Relaxed point defects in Ba2Sc2O5 (Pbam)

Each is one defect in a periodic cell, named by the atoms that it adds and removes. Nearby atoms may have rearranged, and its site needn't be the most stable one. Unless it was free, the lattice is the bulk crystal's, which may come from another functional.

One interstitial Br atom (Ba16BrO40Sc16, net moment 1 μB), relaxed in r2SCAN with the lattice free:
73
Lattice="-5.9686 -0.0241 -8.2228 5.9612 0.0112 -8.2158 17.8598 -11.7281 -0.0004" pbc="T T T"
O 6.066 -3.191 -14.594
Sc 16.465 -10.193 -14.438
O 14.734 -8.936 -14.413
O 8.91 -5.93 -14.417
O 3.102 -2.879 -14.409
O -0.035 -0.071 -14.371
Sc 1.382 -1.658 -14.348
O 16.15 -10.452 -12.411
Ba 10.281 -7.382 -12.371
O 13.078 -7.106 -12.37
O 4.769 -4.696 -12.382
Ba 7.522 -4.476 -12.354
Ba 4.538 -1.547 -12.36
O 1.793 -1.244 -12.36
Ba 13.328 -9.962 -12.287
Sc 16.379 -10.274 -10.355
Sc 1.432 -1.624 -10.35
O 0.075 -0.009 -10.355
O 14.799 -8.793 -10.331
O 11.785 -8.74 -10.308
Sc 7.498 -7.516 -10.329
Sc 13.481 -7.386 -10.29
O 8.912 -5.953 -10.337
Sc 10.297 -4.364 -10.3
Sc 4.403 -4.331 -10.306
O 3.128 -2.851 -10.336
O 6.095 -3.102 -10.239
O 8.974 -2.946 -10.194
O -3.014 -0.019 -10.198
Ba -1.53 -1.497 -8.368
O 1.873 -1.138 -8.428
O 10.105 -10.545 -8.255
Ba 13.33 -10.253 -8.295
Ba 19.224 -10.221 -8.301
Ba 10.297 -7.425 -8.27
Ba 16.295 -7.424 -8.278
O 7.157 -7.151 -8.265
O 13.124 -7.117 -8.253
O 4.748 -4.764 -8.254
O 10.693 -4.79 -8.285
Ba 1.579 -4.549 -8.309
O 16.083 -10.501 -8.24
Ba 7.511 -4.481 -8.248
Ba 4.55 -1.498 -8.223
O 7.687 -1.241 -8.064
Sc 1.284 -1.695 -6.653
O 3.025 -2.886 -6.379
O -0.073 -0.146 -6.363
Sc 16.476 -10.224 -6.174
O 14.747 -8.988 -6.187
O 11.765 -8.694 -6.229
O 17.735 -8.712 -6.189
Sc 7.515 -7.457 -6.231
Sc 13.489 -7.48 -6.202
O 8.897 -5.901 -6.197
Sc 10.328 -4.355 -6.236
Sc 4.33 -4.346 -6.222
O 6.067 -3.122 -6.156
Br 1.858 -1.18 -4.262
O 16.146 -10.586 -4.153
O 13.108 -7.118 -4.158
O 4.685 -4.685 -4.151
Ba 7.557 -4.463 -4.152
Ba 13.275 -10.261 -4.144
Ba 10.351 -7.405 -4.138
Ba 4.833 -1.478 -4.069
Sc 16.464 -10.22 -2.079
O 14.744 -8.983 -2.125
O 11.764 -8.705 -2.089
O 8.88 -5.833 -2.111
O 6.076 -3.072 -2.092
O -0.113 -0.125 -2.004
Sc 1.408 -1.547 -1.748
